Relaxed point defects in Ru6Ti6Al2Bi2K (Pmm2)

Each is one defect in a periodic cell, named by the atoms that it adds and removes. Nearby atoms may have rearranged, and its site needn't be the most stable one. Unless it was free, the lattice is the bulk crystal's, which may come from another functional.

One interstitial He atom (Al8Bi8HeK4Ru24Ti24), relaxed in r2SCAN with the lattice free:
69
Lattice="-8.6843 0 0 21.7108 -8.6533 0 -21.7108 0 16.8093" pbc="T T T"
Ru 10.855 -6.49 0.027
Ru 15.198 -6.49 0.027
Ru 8.684 -4.326 0.015
Ru -2.168 -2.163 0.028
Ru 2.168 -2.163 0.028
Ru -8.684 -0.001 0.015
Ru 4.342 -4.326 0.058
Ru -4.342 0 0.058
Ti 2.173 -4.326 1.471
Ti 6.511 -4.326 1.471
Ti -6.511 0 1.471
Ti -2.173 0 1.471
Ti 8.684 -6.493 1.568
Ti 13.026 -6.487 1.568
Ti -4.342 -2.163 1.589
Ti 0 -2.163 1.559
Ru 0 -4.323 3.046
Ru -8.684 -0.004 3.046
Ru 17.369 -8.652 3.097
Ru 6.513 -6.49 3.074
Ru 10.855 -6.49 3.074
Ru 4.342 -4.328 3.097
Ru -6.516 -2.163 3.082
Ru -2.168 -2.163 3.082
Al 4.342 -6.512 4.516
Al 8.684 -6.468 4.516
Ti -2.139 -4.327 4.545
Ti 2.139 -4.327 4.545
Al -8.684 -2.163 4.533
Al -4.342 -2.163 4.539
Ti -10.823 0.001 4.545
Ti -6.545 0.001 4.545
Bi 8.684 -8.619 6.378
Bi -4.342 -4.361 6.378
Bi 13.026 -8.633 6.471
Bi 0 -4.347 6.471
K -2.171 -6.49 8.441
K 2.171 -6.49 8.441
He -13.026 -2.163 8.407
K -10.711 -2.163 8.409
K -6.657 -2.163 8.409
Bi -8.684 -4.327 10.242
Bi -17.369 0.001 10.242
Bi 0 -8.613 10.531
Bi -4.342 -4.367 10.531
Ti -4.342 -6.589 12.309
Ti 0 -6.391 12.309
Ti -17.369 -2.163 12.258
Ti -13.026 -2.163 12.33
Ti -10.778 -4.322 12.351
Ti -6.59 -4.322 12.351
Ti -23.959 -0.005 12.351
Ti -19.463 -0.005 12.351
Ru 0 -8.652 13.697
Ru -6.513 -6.49 13.723
Ru -2.171 -6.49 13.723
Ru -13.026 -4.328 13.697
Ru -19.53 -2.163 13.72
Ru -15.207 -2.163 13.72
Ru -8.684 -4.325 13.81
Ru -26.053 -0.001 13.81
Ti -8.684 -6.497 15.345
Ti -4.342 -6.483 15.345
Al -15.188 -4.326 15.307
Al -10.865 -4.326 15.307
Ti -21.711 -2.163 15.328
Al -28.234 0 15.307
Al -23.872 0 15.307
Ti -17.369 -2.163 15.365
